Relaxed structures: P-3m1 Cs2PtC2(10-10) on I-4 Cu2ZnSnS4(001)

2 cells of Cs2PtC2(10-10) on 2 of Cu2ZnSnS4(001), with [1-213] along [110]; the film is strained by +3.8% and −4.3% in the plane and +1.0% along its normal. The learned potential PET-MAD placed the film on the substrate, for up to three pairs of terminations. DFT then relaxed up to 6 Å on each side of the interface, with the rest of the substrate held and the rest of the film rigid, and the same atoms of each slab alone.

The interface (20 C, 20 Cs, 20 Cu, 10 Pt, 40 S, 10 Sn and 10 Zn atoms), relaxed in r2SCAN+rVV10:
130
Lattice="5.3958 5.3958 0 -5.3958 5.3958 0 0 0 64" pbc="T T F"
Sn -2.011 4.812 6.568
Cu -0.123 2.827 7.487
S 1.45 4.235 7.686
S 3.944 6.588 7.687
S -4.053 4.078 7.788
S -1.204 6.821 7.769
Zn 2.673 2.724 8.858
Zn 2.616 7.963 8.943
Cu 0.039 0.102 8.959
Cu -0.026 5.345 9.02
S 4.023 4.155 10.303
S -1.45 4.073 10.374
S 1.371 6.588 10.393
S -3.949 6.685 10.358
Sn 0.007 2.693 11.7
Cu -2.689 5.389 11.742
Cu 2.738 5.356 11.736
Sn -0.009 8.102 11.684
S -3.968 4.091 13.134
S 1.427 4.091 13.134
S -1.427 6.701 13.134
S 3.968 6.701 13.134
Zn 0 0 14.434
Cu -2.698 2.698 14.434
Cu 2.698 2.698 14.434
Zn 0 5.396 14.434
S 1.305 1.427 15.734
S -1.305 3.968 15.734
S 1.305 6.823 15.734
S -1.305 9.364 15.734
Cu 0 2.698 17.126
Sn -2.698 5.396 17.126
Sn 2.698 5.396 17.126
Cu 0 8.094 17.126
S -1.27 1.393 18.518
S 1.27 4.003 18.518
S -1.27 6.789 18.518
S 1.27 9.399 18.518
Cu 0 0 19.818
Zn -2.698 2.698 19.818
Zn 2.698 2.698 19.818
Cu 0 5.396 19.818
S -1.393 4.125 21.118
S 4.003 4.125 21.118
S -4.003 6.666 21.118
S 1.393 6.666 21.118
Sn 0 2.698 22.511
Cu -2.698 5.396 22.511
Cu 2.698 5.396 22.511
Sn 0 8.094 22.511
S -3.968 4.091 23.903
S 1.427 4.091 23.903
S -1.427 6.701 23.903
S 3.968 6.701 23.903
Zn 0 0 25.203
Cu -2.698 2.698 25.203
Cu 2.698 2.698 25.203
Zn 0 5.396 25.203
S 1.305 1.427 26.503
S -1.305 3.968 26.503
S 1.305 6.823 26.503
S -1.305 9.364 26.503
Cu 0.005 2.706 27.88
Sn -2.722 5.363 27.933
Sn 2.706 5.41 27.904
Cu 0.044 8.145 27.903
S 1.275 4.017 29.24
S -1.203 6.757 29.23
S -1.262 1.417 29.276
S 1.256 9.377 29.402
Zn -2.587 8.116 30.478
Cu -0.047 5.35 30.645
Cu -0.029 0.047 30.678
Zn 2.734 7.955 30.777
S 1.165 1.799 31.884
S -1.264 9.386 31.921
S -1.405 4.056 31.962
Cu -2.984 5.485 31.954
S 1.324 6.54 32.057
Sn 1.931 4.318 33.058
Cs -1.22 1.666 34.253
Cs -1.157 6.895 34.297
Pt 2.138 4.289 35.697
C 4.192 4.295 35.935
C 0.061 4.284 35.955
C 0.071 9.69 36.03
Pt -3.266 4.288 36.121
C -1.205 4.28 36.087
Cs 0.908 1.626 37.63
Cs 0.908 6.964 37.642
Cs 3.813 4.314 39.249
Cs -1.663 4.314 39.28
C -1.065 1.601 40.937
C 0.206 1.697 40.922
Pt -3.131 7.044 40.928
C -1.065 6.997 40.937
Pt 2.265 7.044 40.928
C 0.206 7.093 40.922
Cs 0.807 4.373 42.6
Cs 0.807 9.769 42.6
Cs -1.665 7.034 44.186
Cs 3.731 7.034 44.186
Pt -3.131 4.346 45.86
C -1.065 4.299 45.869
Pt 2.265 4.346 45.86
C 0.206 4.395 45.854
C -1.065 9.695 45.869
C 0.206 9.791 45.854
Cs 0.807 1.676 47.532
Cs 0.807 7.071 47.532
Cs -1.665 4.336 49.118
Cs 3.731 4.336 49.118
C -1.065 1.601 50.801
C 0.206 1.697 50.786
Pt -3.131 7.044 50.792
C -1.065 6.997 50.801
Pt 2.265 7.044 50.792
C 0.206 7.093 50.786
Cs 0.807 4.373 52.464
Cs 0.807 9.769 52.464
Cs -1.726 7.075 54.016
Cs 3.67 7.075 54.016
Pt -3.069 4.366 55.728
C -1.007 4.367 55.725
C 0.27 4.368 55.694
Pt 2.327 4.366 55.728
C -1.007 9.762 55.725
C 0.27 9.764 55.694
Cs 0.559 1.668 57.358
Cs 0.559 7.064 57.358

The strained slab of P-3m1 Cs2PtC2(10-10) alone (20 C, 20 Cs and 10 Pt atoms), relaxed in r2SCAN+rVV10:
50
Lattice="5.3958 5.3958 0 -5.3958 5.3958 0 0 0 38.4" pbc="T T F"
Cs -1.443 1.616 7.744
Cs -1.444 7.011 7.744
Pt -3.133 4.315 9.319
C -1.071 4.315 9.34
C 0.204 4.316 9.303
Pt 2.262 4.316 9.319
C -1.071 9.71 9.341
C 0.204 9.712 9.302
Cs 0.889 1.625 11.041
Cs 0.889 7.021 11.041
Cs -1.656 4.346 12.596
Cs 3.739 4.346 12.596
C -1.097 1.639 14.289
C 0.174 1.735 14.274
C -1.097 7.035 14.289
Pt -3.163 7.082 14.28
C 0.174 7.131 14.274
Pt 2.233 7.082 14.28
Cs 0.775 4.412 15.952
Cs 0.775 9.808 15.952
Cs -1.697 7.072 17.538
Cs 3.699 7.072 17.538
C -1.097 4.337 19.221
C 4.298 4.337 19.221
Pt -3.163 4.384 19.212
C 0.174 4.433 19.206
Pt 2.233 4.384 19.212
C 0.174 9.829 19.206
Cs 0.775 1.714 20.884
Cs 0.775 7.11 20.884
Cs -1.697 4.374 22.47
Cs 3.699 4.374 22.47
C 0.174 1.735 24.138
Pt -3.163 7.082 24.144
C 0.174 7.131 24.138
Pt 2.233 7.082 24.144
C -1.097 1.639 24.153
C -1.097 7.035 24.153
Cs 0.775 4.412 25.816
Cs 0.775 9.808 25.816
Cs -1.758 7.113 27.368
Cs 3.638 7.113 27.368
C 0.238 4.406 29.045
C 0.238 9.802 29.045
Pt -3.101 4.404 29.081
C -1.039 4.405 29.077
Pt 2.295 4.404 29.081
C 4.357 4.405 29.077
Cs 0.527 1.706 30.71
Cs 0.527 7.102 30.71

The interface (20 C, 20 Cs, 20 Cu, 10 Pt, 40 S, 10 Sn and 10 Zn atoms), relaxed in r2SCAN+rVV10:
130
Lattice="5.3958 5.3958 0 -5.3958 5.3958 0 0 0 64" pbc="T T F"
Cu 2.668 2.717 6.758
Zn 0.033 10.752 6.93
S -1.291 3.991 7.318
S 1.276 6.786 7.313
S 1.306 1.464 7.713
S -1.312 9.31 7.709
Cu -0.228 2.874 8.93
Sn -2.445 5.202 8.905
Sn 2.458 5.595 8.896
Cu 0.237 7.917 8.927
S -1.304 1.371 10.301
S 1.247 4.002 10.299
S -1.238 6.794 10.305
S 1.303 9.428 10.297
Zn -2.701 2.701 11.608
Zn 2.698 2.699 11.579
Cu 0.001 5.392 11.622
Cu 5.391 5.397 11.591
S -1.393 4.125 12.898
S 4.003 4.125 12.898
S -4.003 6.666 12.898
S 1.393 6.666 12.898
Sn 0 2.698 14.29
Cu -2.698 5.396 14.29
Cu 2.698 5.396 14.29
Sn 0 8.094 14.29
S -3.968 4.091 15.683
S 1.427 4.091 15.683
S -1.427 6.701 15.683
S 3.968 6.701 15.683
Zn 0 0 16.983
Cu -2.698 2.698 16.983
Cu 2.698 2.698 16.983
Zn 0 5.396 16.983
S 1.305 1.427 18.282
S -1.305 3.968 18.282
S 1.305 6.823 18.282
S -1.305 9.364 18.282
Cu 0 2.698 19.675
Sn -2.698 5.396 19.675
Sn 2.698 5.396 19.675
Cu 0 8.094 19.675
S -1.27 1.393 21.067
S 1.27 4.003 21.067
S -1.27 6.789 21.067
S 1.27 9.399 21.067
Cu 0 0 22.367
Zn -2.698 2.698 22.367
Zn 2.698 2.698 22.367
Cu 0 5.396 22.367
S -1.393 4.125 23.667
S 4.003 4.125 23.667
S -4.003 6.666 23.667
S 1.393 6.666 23.667
Sn 0 2.698 25.059
Cu -2.698 5.396 25.059
Cu 2.698 5.396 25.059
Sn 0 8.094 25.059
S -3.968 4.091 26.452
S 1.427 4.091 26.452
S -1.427 6.701 26.452
S 3.968 6.701 26.452
Cu -2.682 2.714 27.743
Zn -5.381 5.408 27.743
Cu 2.663 2.666 27.781
Zn -0.013 5.392 27.764
S 1.342 6.811 29.024
S -1.226 9.298 29.013
S 1.236 1.448 29.111
S -1.35 3.999 29.076
Sn 2.827 5.394 30.366
Cu -0.015 2.815 30.53
Sn -2.795 5.364 30.512
Cu 0.052 8.024 30.497
S 1.439 4.039 31.836
Cu 0.22 5.79 31.781
S -1.56 6.975 31.84
S -1.3 1.413 31.854
S 1.272 9.313 31.981
Zn 2.19 7.42 33.099
Cs 4.037 4.238 34.143
Cs -1.274 4.46 34.31
Pt 2.183 7.077 35.565
C -1.14 1.657 35.755
C 0.129 7.077 35.752
C 0.131 1.665 35.855
C -1.134 7.078 35.919
Pt -3.196 7.067 35.964
Cs 0.975 4.393 37.483
Cs 0.882 9.749 37.457
Cs -1.565 1.696 39.064
Cs -1.633 7.072 39.111
Pt -3.104 4.414 40.746
Pt 2.292 4.414 40.746
C 0.233 4.463 40.74
C 0.233 9.859 40.74
C -1.038 4.367 40.754
C 4.357 4.367 40.754
Cs 0.834 1.744 42.418
Cs 0.834 7.139 42.418
Cs -1.638 4.404 44.004
Cs 3.758 4.404 44.004
C -1.038 1.669 45.686
C 0.233 1.765 45.672
Pt -3.104 7.112 45.678
C -1.038 7.065 45.686
Pt 2.292 7.112 45.678
C 0.233 7.161 45.672
Cs 0.834 4.442 47.35
Cs 0.834 9.837 47.35
Cs -1.638 1.706 48.936
Cs -1.638 7.102 48.936
Pt -3.104 4.414 50.61
C -1.038 4.367 50.618
Pt 2.292 4.414 50.61
C 4.357 4.367 50.618
C 0.233 4.463 50.604
C 0.233 9.859 50.604
Cs 0.834 1.744 52.282
Cs 0.834 7.139 52.282
Cs -1.699 4.446 53.833
Cs 3.697 4.446 53.833
C -0.98 1.737 55.543
C 0.297 1.738 55.511
Pt -3.042 7.132 55.546
C -0.98 7.133 55.543
C 0.297 7.134 55.511
Pt 2.354 7.132 55.546
Cs 0.586 4.434 57.175
Cs 0.586 9.83 57.175
